Computed properties of V4FeAl2O (P-3m1)

V4FeAl2O was modelled from Ti4FeAl2O (P-3m1; itself a constructed crystal) by replacing Ti by V.

The geometry is from PBEsol (VASP, 520 eV cutoff) under symmetry constraints. Single-point runs followed with the hybrid HSE06 (VASP). Values from GAM (VASP) follow a separate relaxation.

Computing times, on virtual CPUs of a shared Intel Xeon server
Method | k-points | One run
PBEsol (VASP) | 15×15×3 | not given
GAM (VASP) | 15×15×3 | not given
r2SCAN (VASP) | 15×15×3 | not given
HSE06 (VASP) | 12×12×2 | not given
PBEsol+DMFT (w2dynamics) | 16×16×4 | 16 min on 8 CPUs
One run is the wall time to compute the 8-atom cell from scratch, at fixed geometry with those k-points, plus any analysis of its bands, orbitals and charges, which differs between methods. HSE06 (VASP) takes its exact exchange from every second k-point along each axis. DMFT's k-points and times are for primitive cells, which can have fewer atoms, and one run covers its bands and all the iterations of its loop.

A machine-learned potential finds that this structure, once disturbed, distorts and gains at least 11 meV per atom. The properties listed below are for a state with no moment on Fe. HSE06 tends to make a metal's bands too wide and its moments too large, so a GGA is often nearer to measurement. GAM is a nonseparable gradient functional of the Minnesota family, made for molecules, including those with transition metals. The density of states is a broadened average over interpolated bands, and can be 20% or more from the value at the Fermi level itself.

data_V4FeAl2O
_symmetry_space_group_name_H-M 'P-3m1'
_symmetry_Int_Tables_number 164
_cell_length_a 2.691
_cell_length_b 2.691
_cell_length_c 15.206
_cell_angle_alpha 90
_cell_angle_beta 90
_cell_angle_gamma 120
loop_
_atom_site_label
_atom_site_fract_x
_atom_site_fract_y
_atom_site_fract_z
O1 0 0 0.5
Al1 0.6667 0.3333 0.2686
V1 0.3333 0.6667 0.1244
V2 0.3333 0.6667 0.4105
Fe1 0 0 0

Formation energy (eV/atom): PBEsol gives −0.588, GAM gives −0.351
Volume per atom (Å³): PBEsol gives 11.92, GAM gives 12.24
Density of states at E_F (states/eV per atom): PBEsol gives 0.61, HSE06 gives 0.27, GAM gives 0.69

It has no band gap in PBEsol, and the states at the Fermi level are mainly V d and Fe d. It has none in HSE06 either. The machine-learned potential SevenNet-l3i5 has no result, as it relaxes the crystal to another structure. Dynamical mean-field theory (PBEsol+DMFT in w2dynamics; U = 7.2 eV and J = 0.82 eV on Fe d; U = 5.8 eV and J = 0.64 eV on V d; a static U of 8 eV on O p) describes the paramagnet at 600 K. Such results depend on U and J, and some true Mott insulators stay metals. The paramagnet is a Fermi liquid. It has a mass enhancement of 1.5 and no large unscreened d moment.